Relaxed structures from a DFT study of an adlayer of atomic F on Si/Ti-terminated Ti5Si3(0001)

They can include metastable forms and reference structures, such as a clean host or a free molecule. Learned potentials proposed many of the starting structures, and made any amorphous part.

A slab (F15Si36Ti54, net moment 1 μB), relaxed in rev-vdW-DF2 with the first 48 atoms held:
105
Lattice="12.894 0 0 -6.447 11.1665 0 0 0 22.5" pbc="T T F"
Si 6.447 0.807 6
Si 2.525 1.458 6
Si 10.369 1.458 6
Ti 0 1.858 6
Ti 4.838 2.793 6
Ti 8.056 2.793 6
Si 0 4.529 6
Si 3.922 5.18 6
Si 8.972 5.18 6
Ti 6.447 5.58 6
Ti -1.609 6.515 6
Ti 1.609 6.515 6
Si 6.447 8.251 6
Si -2.525 8.902 6
Si 2.525 8.902 6
Ti 0 9.303 6
Ti -4.838 10.237 6
Ti 4.838 10.237 6
Ti 4.298 0 7.276
Ti 8.596 0 7.276
Ti -2.149 3.722 7.276
Ti 2.149 3.722 7.276
Ti -4.298 7.444 7.276
Ti 4.298 7.444 7.276
Ti 1.609 0.929 8.552
Ti 11.285 0.929 8.552
Ti 6.447 1.864 8.552
Si 3.922 2.264 8.552
Si 8.972 2.264 8.552
Si 0 2.915 8.552
Ti 4.838 4.651 8.552
Ti 8.056 4.651 8.552
Ti 0 5.586 8.552
Si -2.525 5.987 8.552
Si 2.525 5.987 8.552
Si 6.447 6.637 8.552
Ti -1.609 8.373 8.552
Ti 1.609 8.373 8.552
Ti 6.447 9.308 8.552
Si -3.922 9.709 8.552
Si 3.922 9.709 8.552
Si 0 10.36 8.552
Ti 4.298 0 9.829
Ti 8.596 0 9.829
Ti -2.149 3.722 9.829
Ti 2.149 3.722 9.829
Ti -4.298 7.444 9.829
Ti 4.298 7.444 9.829
Ti -0.01 1.828 10.996
Ti 8.031 2.799 11
Ti -1.572 6.522 11.015
Ti -0.001 9.267 11.005
Si 2.537 1.453 11.117
Ti 4.869 2.811 11.14
Si -0.013 4.481 11.137
Si 3.888 5.195 11.108
Si 8.997 5.184 11.123
Ti 6.438 5.537 11.133
Ti 1.56 6.522 11.12
Si 6.448 8.201 11.134
Si 2.529 8.914 11.088
Ti -4.858 10.222 11.145
Ti 4.878 10.25 11.135
Si 6.452 0.747 11.213
Si 10.338 1.474 11.165
Si -2.537 8.91 11.152
Ti -2.156 3.738 12.444
Ti 2.131 3.708 12.414
Ti 4.225 7.465 12.423
Ti 4.249 0.025 12.525
Ti 8.615 7.386 12.462
Ti 2.226 11.12 12.498
Si 8.983 2.259 13.412
Si -0.006 2.928 13.405
Si -0.001 10.385 13.382
Si -2.496 5.985 13.466
Si 3.82 2.276 13.624
Ti 4.91 4.633 13.551
Si 2.659 5.862 13.593
Si 6.389 6.792 13.562
Ti 6.468 9.35 13.581
Si -3.824 9.578 13.61
Si 3.894 9.623 13.683
Ti 1.593 0.979 13.753
Ti 11.272 1.034 13.849
Ti 6.522 1.792 13.84
Ti 8.145 4.622 13.818
Ti -1.552 8.343 13.823
Ti 1.613 8.445 13.751
Ti -0.093 5.452 14.116
F 6.457 3.724 14.509
F 6.431 11.152 14.517
F 0.085 7.389 14.62
F 4.134 3.219 15.042
F 5.769 6.021 15.008
F -4.816 9.432 15.035
F 1.907 5.806 15.129
F 4.851 9.407 15.096
F 2.048 1.242 15.464
F 6.498 1.299 15.545
F 10.84 1.298 15.549
F 8.566 4.921 15.516
F -1.986 8.633 15.531
F 2.093 8.736 15.459
F -0.527 4.838 15.712

A slab (F15Si36Ti54, net moment 1.3 μB), relaxed in rev-vdW-DF2 with the first 48 atoms held:
105
Lattice="12.894 0 0 -6.447 11.1665 0 0 0 22.5" pbc="T T F"
Si 6.447 0.807 6
Si 2.525 1.458 6
Si 10.369 1.458 6
Ti 0 1.858 6
Ti 4.838 2.793 6
Ti 8.056 2.793 6
Si 0 4.529 6
Si 3.922 5.18 6
Si 8.972 5.18 6
Ti 6.447 5.58 6
Ti -1.609 6.515 6
Ti 1.609 6.515 6
Si 6.447 8.251 6
Si -2.525 8.902 6
Si 2.525 8.902 6
Ti 0 9.303 6
Ti -4.838 10.237 6
Ti 4.838 10.237 6
Ti 4.298 0 7.276
Ti 8.596 0 7.276
Ti -2.149 3.722 7.276
Ti 2.149 3.722 7.276
Ti -4.298 7.444 7.276
Ti 4.298 7.444 7.276
Ti 1.609 0.929 8.552
Ti 11.285 0.929 8.552
Ti 6.447 1.864 8.552
Si 3.922 2.264 8.552
Si 8.972 2.264 8.552
Si 0 2.915 8.552
Ti 4.838 4.651 8.552
Ti 8.056 4.651 8.552
Ti 0 5.586 8.552
Si -2.525 5.987 8.552
Si 2.525 5.987 8.552
Si 6.447 6.637 8.552
Ti -1.609 8.373 8.552
Ti 1.609 8.373 8.552
Ti 6.447 9.308 8.552
Si -3.922 9.709 8.552
Si 3.922 9.709 8.552
Si 0 10.36 8.552
Ti 4.298 0 9.829
Ti 8.596 0 9.829
Ti -2.149 3.722 9.829
Ti 2.149 3.722 9.829
Ti -4.298 7.444 9.829
Ti 4.298 7.444 9.829
Ti -0.01 1.807 11.011
Ti 8.033 2.789 11.009
Ti -0.01 9.244 11.001
Ti -4.863 10.257 11.033
Ti 4.854 10.262 11.033
Si 2.539 1.466 11.137
Ti 4.863 2.813 11.146
Si -0.009 4.488 11.115
Si 3.879 5.202 11.129
Si 8.979 5.182 11.13
Ti 6.424 5.55 11.141
Ti -1.585 6.54 11.103
Ti 1.567 6.534 11.1
Si 6.446 8.239 11.118
Si 2.545 8.922 11.105
Si 6.45 0.756 11.164
Si 10.33 1.481 11.188
Si -2.576 8.937 11.21
Ti 4.292 7.496 12.424
Ti 4.312 0.059 12.507
Ti -2.137 3.75 12.485
Ti 2.117 3.734 12.456
Ti 8.529 7.413 12.484
Ti 2.162 11.118 12.454
Si 9.011 2.217 13.407
Si -0.009 2.869 13.431
Si -3.885 9.685 13.409
Si 0.013 10.346 13.424
Si 3.948 9.724 13.475
Si 3.788 2.259 13.632
Ti 4.892 4.609 13.567
Si 2.697 5.939 13.572
Si -2.649 5.957 13.575
Si 6.375 6.739 13.626
Ti 8.096 4.568 13.749
Ti 0.009 5.436 13.749
Ti 1.596 0.906 13.841
Ti 6.536 1.773 13.844
Ti 11.274 0.929 13.948
Ti 6.46 9.317 13.854
Ti -1.644 8.524 14.072
Ti 1.681 8.532 14.114
F 6.433 3.68 14.517
F 0.036 7.404 14.479
F -6.44 11.158 14.731
F 4.131 3.19 15.049
F 5.748 5.964 15.043
F 2.321 6.633 15.102
F -2.235 6.654 15.082
F 2.119 1.197 15.528
F 6.525 1.251 15.539
F 0.028 4.949 15.461
F 8.526 4.882 15.455
F 6.467 8.719 15.54
F 10.767 1.222 15.62
F -1.87 9.186 15.694
F 1.94 9.185 15.729

A slab (F18Si36Ti54, net moment 1.1 μB), relaxed in rev-vdW-DF2 with the first 48 atoms held:
108
Lattice="12.894 0 0 -6.447 11.1665 0 0 0 22.5" pbc="T T F"
Si 6.447 0.807 6
Si 2.525 1.458 6
Si 10.369 1.458 6
Ti 0 1.858 6
Ti 4.838 2.793 6
Ti 8.056 2.793 6
Si 0 4.529 6
Si 3.922 5.18 6
Si 8.972 5.18 6
Ti 6.447 5.58 6
Ti -1.609 6.515 6
Ti 1.609 6.515 6
Si 6.447 8.251 6
Si -2.525 8.902 6
Si 2.525 8.902 6
Ti 0 9.303 6
Ti -4.838 10.237 6
Ti 4.838 10.237 6
Ti 4.298 0 7.276
Ti 8.596 0 7.276
Ti -2.149 3.722 7.276
Ti 2.149 3.722 7.276
Ti -4.298 7.444 7.276
Ti 4.298 7.444 7.276
Ti 1.609 0.929 8.552
Ti 11.285 0.929 8.552
Ti 6.447 1.864 8.552
Si 3.922 2.264 8.552
Si 8.972 2.264 8.552
Si 0 2.915 8.552
Ti 4.838 4.651 8.552
Ti 8.056 4.651 8.552
Ti 0 5.586 8.552
Si -2.525 5.987 8.552
Si 2.525 5.987 8.552
Si 6.447 6.637 8.552
Ti -1.609 8.373 8.552
Ti 1.609 8.373 8.552
Ti 6.447 9.308 8.552
Si -3.922 9.709 8.552
Si 3.922 9.709 8.552
Si 0 10.36 8.552
Ti 4.298 0 9.829
Ti 8.596 0 9.829
Ti -2.149 3.722 9.829
Ti 2.149 3.722 9.829
Ti -4.298 7.444 9.829
Ti 4.298 7.444 9.829
Si 6.441 0.792 11.106
Si 2.533 1.456 11.079
Si 10.338 1.477 11.116
Ti -0.014 1.823 11.104
Ti 4.862 2.822 11.114
Ti 8.039 2.79 11.102
Si -0.006 4.515 11.106
Si 3.891 5.199 11.117
Si 8.98 5.178 11.08
Ti 6.433 5.545 11.104
Ti -1.585 6.544 11.114
Ti 1.592 6.512 11.102
Si 6.441 8.236 11.106
Si -2.557 8.921 11.116
Si 2.533 8.9 11.079
Ti -0.014 9.267 11.104
Ti -4.856 10.235 11.102
Ti 4.862 10.267 11.114
Ti 4.293 0.051 12.443
Ti 2.124 3.669 12.417
Ti -2.153 3.773 12.443
Ti 8.571 7.391 12.417
Ti 4.293 7.495 12.443
Ti 2.125 11.113 12.417
Ti 11.387 0.877 13.519
Si 9.163 2.133 13.533
Ti 4.94 4.599 13.519
Si 2.716 5.855 13.534
Ti -1.508 8.322 13.519
Si -3.732 9.578 13.534
Si 3.849 2.267 13.621
Si -0.035 2.991 13.581
Si -2.597 5.989 13.62
Si 6.411 6.713 13.58
Si 3.849 9.711 13.621
Si -0.035 10.436 13.58
Ti 1.685 0.923 13.659
Ti 6.507 1.798 13.748
Ti 8.132 4.645 13.66
Ti 0.059 5.52 13.748
Ti 1.685 8.367 13.66
Ti 6.505 9.242 13.749
F 6.503 3.696 14.457
F 0.056 7.418 14.456
F -6.391 11.14 14.456
F -0.667 2.234 15
F 4.136 3.232 15.02
F 5.779 5.956 15
F -2.311 6.956 15.019
F -0.668 9.678 14.999
F 4.136 10.678 15.019
F 8.438 2.205 15.062
F 1.991 5.928 15.063
F -4.461 9.643 15.062
F 6.026 1.229 15.393
F 2.091 1.32 15.369
F -0.421 4.951 15.393
F 8.541 5.044 15.368
F 6.019 8.675 15.393
F 2.093 8.768 15.368

A slab (F18Si36Ti54, net moment 1 μB), relaxed in rev-vdW-DF2 with the first 48 atoms held:
108
Lattice="12.894 0 0 -6.447 11.1665 0 0 0 22.5" pbc="T T F"
Si 6.447 0.807 6
Si 2.525 1.458 6
Si 10.369 1.458 6
Ti 0 1.858 6
Ti 4.838 2.793 6
Ti 8.056 2.793 6
Si 0 4.529 6
Si 3.922 5.18 6
Si 8.972 5.18 6
Ti 6.447 5.58 6
Ti -1.609 6.515 6
Ti 1.609 6.515 6
Si 6.447 8.251 6
Si -2.525 8.902 6
Si 2.525 8.902 6
Ti 0 9.303 6
Ti -4.838 10.237 6
Ti 4.838 10.237 6
Ti 4.298 0 7.276
Ti 8.596 0 7.276
Ti -2.149 3.722 7.276
Ti 2.149 3.722 7.276
Ti -4.298 7.444 7.276
Ti 4.298 7.444 7.276
Ti 1.609 0.929 8.552
Ti 11.285 0.929 8.552
Ti 6.447 1.864 8.552
Si 3.922 2.264 8.552
Si 8.972 2.264 8.552
Si 0 2.915 8.552
Ti 4.838 4.651 8.552
Ti 8.056 4.651 8.552
Ti 0 5.586 8.552
Si -2.525 5.987 8.552
Si 2.525 5.987 8.552
Si 6.447 6.637 8.552
Ti -1.609 8.373 8.552
Ti 1.609 8.373 8.552
Ti 6.447 9.308 8.552
Si -3.922 9.709 8.552
Si 3.922 9.709 8.552
Si 0 10.36 8.552
Ti 4.298 0 9.829
Ti 8.596 0 9.829
Ti -2.149 3.722 9.829
Ti 2.149 3.722 9.829
Ti -4.298 7.444 9.829
Ti 4.298 7.444 9.829
Si 10.371 1.473 11.024
Ti 7.997 2.83 11.025
Ti 1.538 6.542 11.041
Si 6.461 0.772 11.069
Si 2.568 1.492 11.139
Ti 0.032 1.836 11.085
Ti 4.891 2.796 11.085
Si 3.931 5.186 11.071
Si 9.027 5.183 11.098
Ti 6.477 5.522 11.072
Ti -1.594 6.512 11.097
Si -2.553 8.905 11.101
Si 2.552 8.91 11.1
Ti 0.008 9.298 11.117
Ti 4.867 10.227 11.057
Si -0.016 4.482 11.158
Si 6.43 8.198 11.173
Ti -4.894 10.273 11.158
Ti -2.129 11.12 12.431
Ti 8.643 0.274 12.477
Ti 2.211 3.954 12.463
Ti -4.309 7.464 12.493
Ti 10.58 3.534 12.557
Ti 4.067 7.263 12.567
Ti 11.477 0.793 13.298
Ti 6.377 1.851 13.432
Si 3.742 2.19 13.418
Ti 8.081 4.617 13.406
Ti 1.512 8.351 13.418
Si 3.729 9.675 13.395
Si 0.05 3.048 13.505
Ti 5.071 4.47 13.543
Si -2.613 5.908 13.507
Si 6.382 6.706 13.459
Ti 1.563 0.906 13.574
Ti -0.056 5.576 13.575
Ti -1.591 8.377 13.627
Si -3.833 9.692 13.636
Si 0.085 10.499 13.574
Ti 6.374 9.206 13.785
F 6.791 3.507 14.448
F 9.388 3.284 14.539
Si 2.6 5.327 14.472
F 0.128 7.368 14.463
F 6.41 11.147 14.494
Si 9.129 1.527 14.57
F 2.899 7.066 14.569
F 4.716 2.454 14.884
F 6.39 5.792 14.939
F 0.687 2.286 14.984
F -1.681 5.697 14.998
F 4.416 9.598 14.966
F 0.722 9.732 15.005
F -4.114 10.661 15.052
F 10.656 1.301 15.269
F -1.973 8.624 15.37
F 3.89 4.981 15.47
F 6.803 8.653 15.452
F 1.352 5.38 15.558
F 8.234 1.502 15.913

A slab (F18Si36Ti54, net moment 1.1 μB), relaxed in rev-vdW-DF2 with the first 48 atoms held:
108
Lattice="12.894 0 0 -6.447 11.1665 0 0 0 22.5" pbc="T T F"
Si 6.447 0.807 6
Si 2.525 1.458 6
Si 10.369 1.458 6
Ti 0 1.858 6
Ti 4.838 2.793 6
Ti 8.056 2.793 6
Si 0 4.529 6
Si 3.922 5.18 6
Si 8.972 5.18 6
Ti 6.447 5.58 6
Ti -1.609 6.515 6
Ti 1.609 6.515 6
Si 6.447 8.251 6
Si -2.525 8.902 6
Si 2.525 8.902 6
Ti 0 9.303 6
Ti -4.838 10.237 6
Ti 4.838 10.237 6
Ti 4.298 0 7.276
Ti 8.596 0 7.276
Ti -2.149 3.722 7.276
Ti 2.149 3.722 7.276
Ti -4.298 7.444 7.276
Ti 4.298 7.444 7.276
Ti 1.609 0.929 8.552
Ti 11.285 0.929 8.552
Ti 6.447 1.864 8.552
Si 3.922 2.264 8.552
Si 8.972 2.264 8.552
Si 0 2.915 8.552
Ti 4.838 4.651 8.552
Ti 8.056 4.651 8.552
Ti 0 5.586 8.552
Si -2.525 5.987 8.552
Si 2.525 5.987 8.552
Si 6.447 6.637 8.552
Ti -1.609 8.373 8.552
Ti 1.609 8.373 8.552
Ti 6.447 9.308 8.552
Si -3.922 9.709 8.552
Si 3.922 9.709 8.552
Si 0 10.36 8.552
Ti 4.298 0 9.829
Ti 8.596 0 9.829
Ti -2.149 3.722 9.829
Ti 2.149 3.722 9.829
Ti -4.298 7.444 9.829
Ti 4.298 7.444 9.829
Si 6.436 0.795 11.127
Si 2.541 1.454 11.127
Si 10.358 1.454 11.101
Ti -0.003 1.828 11.096
Ti 4.845 2.819 11.108
Ti 8.031 2.811 11.097
Si 0.009 4.522 11.102
Si 3.878 5.187 11.087
Si 8.973 5.191 11.101
Ti 6.422 5.551 11.121
Ti -1.582 6.528 11.096
Ti 1.596 6.551 11.121
Si 6.463 8.21 11.088
Si -2.53 8.918 11.127
Si 2.552 8.937 11.088
Ti 0.019 9.283 11.107
Ti -4.864 10.231 11.107
Ti 4.875 10.231 11.121
Ti 4.298 7.445 12.325
Ti 8.622 0.021 12.446
Ti -2.15 3.722 12.394
Ti 2.118 3.734 12.445
Ti 8.602 7.412 12.446
Ti 4.298 0.001 12.531
Ti 4.884 4.641 13.526
Ti 1.578 8.339 13.525
Ti 6.433 9.352 13.525
Si 9.093 2.233 13.559
Si 3.807 2.271 13.593
Si -0.034 3.037 13.556
Si -2.612 5.897 13.557
Si 2.686 5.97 13.573
Si 6.381 6.785 13.573
Si -3.87 9.607 13.593
Si 3.828 9.578 13.574
Si 0.063 10.456 13.592
Ti 1.644 0.938 13.695
Ti 11.249 0.928 13.73
Ti 6.436 1.829 13.695
Ti 8.074 4.684 13.731
Ti 0.019 5.554 13.732
Ti -1.633 8.4 13.694
F 6.43 3.736 14.46
F 0.021 7.453 14.459
F 6.444 11.143 14.459
F 4.108 3.218 15.008
F 5.662 6.048 14.989
F 2.406 6.96 14.989
F 4.826 9.324 14.99
F -4.839 9.393 15.007
F 0.73 9.723 15.008
F -0.315 2.332 15.058
F 8.628 2.832 15.061
F -1.859 5.997 15.06
F 10.492 0.782 15.363
F 2.19 1.077 15.402
F 6.286 1.288 15.402
F 0.528 4.972 15.363
F 8.325 5.414 15.363
F -2.029 8.799 15.4

A slab (F18Si36Ti54, net moment 1.1 μB), relaxed in rev-vdW-DF2 with the first 48 atoms held:
108
Lattice="12.894 0 0 -6.447 11.1665 0 0 0 22.5" pbc="T T F"
Si 6.447 0.807 6
Si 2.525 1.458 6
Si 10.369 1.458 6
Ti 0 1.858 6
Ti 4.838 2.793 6
Ti 8.056 2.793 6
Si 0 4.529 6
Si 3.922 5.18 6
Si 8.972 5.18 6
Ti 6.447 5.58 6
Ti -1.609 6.515 6
Ti 1.609 6.515 6
Si 6.447 8.251 6
Si -2.525 8.902 6
Si 2.525 8.902 6
Ti 0 9.303 6
Ti -4.838 10.237 6
Ti 4.838 10.237 6
Ti 4.298 0 7.276
Ti 8.596 0 7.276
Ti -2.149 3.722 7.276
Ti 2.149 3.722 7.276
Ti -4.298 7.444 7.276
Ti 4.298 7.444 7.276
Ti 1.609 0.929 8.552
Ti 11.285 0.929 8.552
Ti 6.447 1.864 8.552
Si 3.922 2.264 8.552
Si 8.972 2.264 8.552
Si 0 2.915 8.552
Ti 4.838 4.651 8.552
Ti 8.056 4.651 8.552
Ti 0 5.586 8.552
Si -2.525 5.987 8.552
Si 2.525 5.987 8.552
Si 6.447 6.637 8.552
Ti -1.609 8.373 8.552
Ti 1.609 8.373 8.552
Ti 6.447 9.308 8.552
Si -3.922 9.709 8.552
Si 3.922 9.709 8.552
Si 0 10.36 8.552
Ti 4.298 0 9.829
Ti 8.596 0 9.829
Ti -2.149 3.722 9.829
Ti 2.149 3.722 9.829
Ti -4.298 7.444 9.829
Ti 4.298 7.444 9.829
Si 6.45 0.83 10.997
Ti 0.006 1.782 11.017
Si 2.563 1.478 11.102
Si 10.344 1.489 11.099
Ti 4.85 2.831 11.096
Ti 8.05 2.834 11.065
Si -0.017 4.516 11.055
Si 3.874 5.197 11.137
Ti 1.579 6.541 11.071
Ti -1.578 6.567 11.074
Si 6.454 8.237 11.098
Si -2.551 8.931 11.134
Si 2.537 8.912 11.11
Ti -0.011 9.245 11.073
Ti -4.829 10.257 11.114
Ti 4.854 10.264 11.098
Si 9.019 5.197 11.176
Ti 6.441 5.532 11.15
Ti 4.497 0.015 12.418
Ti 4.333 7.496 12.445
Ti 1.884 3.623 12.49
Ti 8.549 7.459 12.481
Ti 1.89 11.039 12.463
Ti -1.908 3.639 12.572
Ti 11.362 0.898 13.412
Ti 6.432 1.976 13.395
Si 9.088 2.1 13.392
Ti 0.08 5.816 13.405
Si 2.703 5.841 13.419
Ti 1.61 0.86 13.457
Si 3.75 2.225 13.503
Si -2.588 5.939 13.495
Si -3.71 9.703 13.523
Ti 4.901 4.585 13.558
Si 6.409 6.715 13.649
Ti -1.56 8.381 13.554
Si 3.813 9.755 13.555
Ti 6.469 9.317 13.65
Ti 8.156 4.606 13.766
Ti 1.721 8.389 13.815
Si 0.013 10.677 14.132
F 0.033 0.236 14.467
F 6.472 3.651 14.499
F 0.001 7.5 14.49
F -1.124 2.715 14.56
Si 0.519 3.369 14.577
F 2.075 6.329 14.943
F 8.744 2.677 14.964
F 4.145 3.09 14.983
F -2.252 6.84 14.954
F -4.107 10.648 14.957
F 4.169 10.703 14.968
F 5.714 5.964 15.051
F -0.833 9.683 15.218
F 6.501 0.846 15.254
F -0.05 4.782 15.322
F 8.417 5.247 15.432
F 6.471 8.915 15.398
F 2.023 8.892 15.524
F 1.017 2.556 15.879

A slab (F21Si36Ti54, net moment 1 μB), relaxed in rev-vdW-DF2 with the first 48 atoms held:
111
Lattice="12.894 0 0 -6.447 11.1665 0 0 0 22.5" pbc="T T F"
Si 6.447 0.807 6
Si 2.525 1.458 6
Si 10.369 1.458 6
Ti 0 1.858 6
Ti 4.838 2.793 6
Ti 8.056 2.793 6
Si 0 4.529 6
Si 3.922 5.18 6
Si 8.972 5.18 6
Ti 6.447 5.58 6
Ti -1.609 6.515 6
Ti 1.609 6.515 6
Si 6.447 8.251 6
Si -2.525 8.902 6
Si 2.525 8.902 6
Ti 0 9.303 6
Ti -4.838 10.237 6
Ti 4.838 10.237 6
Ti 4.298 0 7.276
Ti 8.596 0 7.276
Ti -2.149 3.722 7.276
Ti 2.149 3.722 7.276
Ti -4.298 7.444 7.276
Ti 4.298 7.444 7.276
Ti 1.609 0.929 8.552
Ti 11.285 0.929 8.552
Ti 6.447 1.864 8.552
Si 3.922 2.264 8.552
Si 8.972 2.264 8.552
Si 0 2.915 8.552
Ti 4.838 4.651 8.552
Ti 8.056 4.651 8.552
Ti 0 5.586 8.552
Si -2.525 5.987 8.552
Si 2.525 5.987 8.552
Si 6.447 6.637 8.552
Ti -1.609 8.373 8.552
Ti 1.609 8.373 8.552
Ti 6.447 9.308 8.552
Si -3.922 9.709 8.552
Si 3.922 9.709 8.552
Si 0 10.36 8.552
Ti 4.298 0 9.829
Ti 8.596 0 9.829
Ti -2.149 3.722 9.829
Ti 2.149 3.722 9.829
Ti -4.298 7.444 9.829
Ti 4.298 7.444 9.829
Si 10.377 1.454 10.943
Ti 4.895 2.789 11.037
Ti 8 2.841 11.023
Ti 6.477 5.54 11.049
Ti -1.585 6.584 10.96
Ti 1.55 6.562 11.038
Si 6.488 0.775 11.118
Ti 0.008 1.849 11.078
Si 3.888 5.168 11.052
Si 6.457 8.225 11.119
Si -2.543 8.932 11.098
Si 2.563 8.932 11.098
Ti 0.023 9.299 11.115
Ti 4.88 10.244 11.074
Ti -4.868 10.288 11.129
Si 2.562 1.515 11.184
Si 0.005 4.516 11.188
Si 9.039 5.181 11.212
Ti -2.095 11.144 12.413
Ti 8.718 0.245 12.467
Ti 4.055 7.261 12.506
Ti -4.265 7.483 12.495
Ti 2.172 3.946 12.621
Ti 10.239 3.3 12.761
Si -2.386 5.752 13.22
Ti 5.064 4.571 13.302
Ti 11.611 0.654 13.427
Si -0.127 2.979 13.393
Si 6.33 6.826 13.35
Si 3.79 9.582 13.43
Ti 6.524 1.914 13.509
Si 3.917 2.213 13.472
Ti 1.566 8.408 13.451
Si 0.124 10.553 13.525
Ti -1.478 8.283 13.58
Si -3.7 9.659 13.621
Ti 8.007 4.867 13.684
Ti 6.491 9.265 13.652
Ti 1.748 1.004 13.773
F 9.832 1.382 13.864
Ti -0.05 5.456 13.872
F -3.719 6.441 14.345
F 6.516 3.727 14.387
F 0.3 7.332 14.517
F -6.252 11.095 14.508
F 1.98 5.062 14.596
Si 3.299 6.218 14.636
F -0.749 2.162 14.836
F 4.871 2.062 14.938
F 6.713 6.064 14.875
F 4.277 10.388 14.898
F 0.718 9.74 14.967
F -4.002 10.332 15.132
F 7.872 1.92 15.326
Si 9.116 3.052 15.295
F 4.289 4.991 15.273
F -1.917 8.417 15.316
F 6.397 8.658 15.347
F 1.929 1.813 15.377
F -0.473 4.935 15.542
F 8.409 4.36 15.99
F 2.902 6.983 15.99
F 10.07 2.48 16.422

A slab (F21Si36Ti54, net moment 1.1 μB), relaxed in rev-vdW-DF2 with the first 48 atoms held:
111
Lattice="12.894 0 0 -6.447 11.1665 0 0 0 22.5" pbc="T T F"
Si 6.447 0.807 6
Si 2.525 1.458 6
Si 10.369 1.458 6
Ti 0 1.858 6
Ti 4.838 2.793 6
Ti 8.056 2.793 6
Si 0 4.529 6
Si 3.922 5.18 6
Si 8.972 5.18 6
Ti 6.447 5.58 6
Ti -1.609 6.515 6
Ti 1.609 6.515 6
Si 6.447 8.251 6
Si -2.525 8.902 6
Si 2.525 8.902 6
Ti 0 9.303 6
Ti -4.838 10.237 6
Ti 4.838 10.237 6
Ti 4.298 0 7.276
Ti 8.596 0 7.276
Ti -2.149 3.722 7.276
Ti 2.149 3.722 7.276
Ti -4.298 7.444 7.276
Ti 4.298 7.444 7.276
Ti 1.609 0.929 8.552
Ti 11.285 0.929 8.552
Ti 6.447 1.864 8.552
Si 3.922 2.264 8.552
Si 8.972 2.264 8.552
Si 0 2.915 8.552
Ti 4.838 4.651 8.552
Ti 8.056 4.651 8.552
Ti 0 5.586 8.552
Si -2.525 5.987 8.552
Si 2.525 5.987 8.552
Si 6.447 6.637 8.552
Ti -1.609 8.373 8.552
Ti 1.609 8.373 8.552
Ti 6.447 9.308 8.552
Si -3.922 9.709 8.552
Si 3.922 9.709 8.552
Si 0 10.36 8.552
Ti 4.298 0 9.829
Ti 8.596 0 9.829
Ti -2.149 3.722 9.829
Ti 2.149 3.722 9.829
Ti -4.298 7.444 9.829
Ti 4.298 7.444 9.829
Si 10.358 1.454 11.024
Ti 4.935 2.792 10.987
Si 3.913 5.132 11
Ti -1.585 6.621 10.972
Ti -4.906 10.309 11.018
Si 6.502 0.779 11.149
Ti 0.036 1.854 11.057
Ti 8.034 2.843 11.057
Ti 6.489 5.549 11.073
Ti 1.57 6.543 11.063
Si 6.452 8.223 11.143
Si 2.548 8.907 11.116
Ti 0.01 9.302 11.111
Ti 4.867 10.234 11.101
Si 2.578 1.536 11.201
Si -0.001 4.531 11.208
Si 9.045 5.208 11.216
Si -2.582 8.998 11.183
Ti 4.09 7.139 12.449
Ti 8.764 0.141 12.541
Ti 4.336 0.188 12.502
Ti -4.293 7.482 12.488
Ti 10.544 3.483 12.585
Ti 2.286 3.911 12.555
Ti 5.101 4.453 13.19
Ti 11.425 0.84 13.283
Si -2.393 5.851 13.257
Si 0.01 3.006 13.403
Si 6.334 6.798 13.447
Si 3.885 9.406 13.409
Si -3.833 9.751 13.368
Ti 6.665 1.88 13.521
Ti 1.575 8.385 13.534
Si 0.11 10.531 13.534
Ti 1.558 0.851 13.63
Ti -1.537 8.366 13.64
Ti 8.013 4.881 13.701
Ti -0.027 5.53 13.821
Ti 6.574 9.331 13.861
F 9.812 0.484 14.324
F 3.674 3.361 14.379
F 6.511 3.685 14.413
F -3.716 6.506 14.362
Si 4.055 1.617 14.469
F 0.117 7.417 14.523
F 12.81 0.084 14.575
F 1.994 5.221 14.717
Si 3.279 6.367 14.675
F 0.645 2.382 14.898
Si 9.582 2.849 14.934
F 6.749 6.041 14.973
F 4.576 9.495 14.964
F 0.691 9.792 15.007
F 8.13 1.957 15.119
F -2.027 8.611 15.347
F 2.416 7.577 15.449
F 2.796 1.277 15.509
F -0.475 4.97 15.478
F 7.031 8.775 15.506
F 5.264 1.796 15.569
F 8.844 4.229 15.59
F 4.119 5.77 15.909
F 10.415 2.355 16.204
